Relaxed crystal structures

MgBeS2 (I-42d), relaxed in r2SCAN+rVV10:
{"group": "I-42d", "cell": {"a": 5.351, "c": 10.068}, "sites": [["Mg", "4a", 0, 0, 0], ["Be", "4b", 0, 0, 0.5], ["S", "8d", 0.2987, 0.25, 0.125]]}

MgBe2S3 (Cc), relaxed in r2SCAN+rVV10:
{"group": "Cc", "cell": {"a": 6.25, "b": 10.958, "c": 6.186, "beta": 108.3}, "sites": [["Mg", "4a", 0, 0.0883, 0], ["Be", "4a", -0.0026, 0.4168, 0.0066], ["Be", "4a", 0.0044, 0.743, 0.0076], ["S", "4a", 0.1462, 0.1023, 0.406], ["S", "4a", 0.0928, 0.4197, 0.3703], ["S", "4a", 0.142, 0.7301, 0.3737]]}

MgBeS2 (Pna21), relaxed in r2SCAN+rVV10:
{"group": "Pna2_1", "cell": {"a": 6.364, "b": 7.532, "c": 6.03}, "sites": [["Mg", "4a", 0.0905, 0.6213, -0.006], ["Be", "4a", 0.0737, 0.1259, -0.001], ["S", "4a", 0.055, 0.103, 0.3496], ["S", "4a", 0.1047, 0.6481, 0.3988]]}

MgBe2S3 (Cmc21), relaxed in r2SCAN+rVV10:
{"group": "Cmc2_1", "cell": {"a": 10.907, "b": 6.293, "c": 5.838}, "sites": [["Be", "8b", 0.1718, 0.161, 0], ["Mg", "4a", 0, 0.3232, 0.4892], ["S", "4a", 0, 0.2956, 0.908], ["S", "8b", 0.1871, 0.1479, 0.3619]]}

MgBe2S3 (Cc), relaxed in r2SCAN+rVV10:
{"group": "Cc", "cell": {"a": 10.909, "b": 6.306, "c": 6.829, "beta": 121.33}, "sites": [["Mg", "4a", 0, 0.0882, 0], ["Be", "4a", 0.3401, 0.0727, 0.0207], ["Be", "4a", 0.6712, 0.0841, 0.0328], ["S", "4a", 0.1542, 0.1074, 0.4096], ["S", "4a", 0.462, 0.0445, 0.3844], ["S", "4a", 0.781, 0.1024, 0.4066]]}

MgBe2S3 (R3m), relaxed in r2SCAN+rVV10:
{"group": "R3m", "cell": {"a": 3.552, "c": 26.326}, "sites": [["S", "3a", 0, 0, 0], ["Mg", "3a", 0, 0, 0.3776], ["S", "3a", 0, 0, 0.7868], ["Be", "3a", 0, 0, 0.1504], ["S", "3a", 0, 0, 0.2284], ["Be", "3a", 0, 0, 0.9223]]}
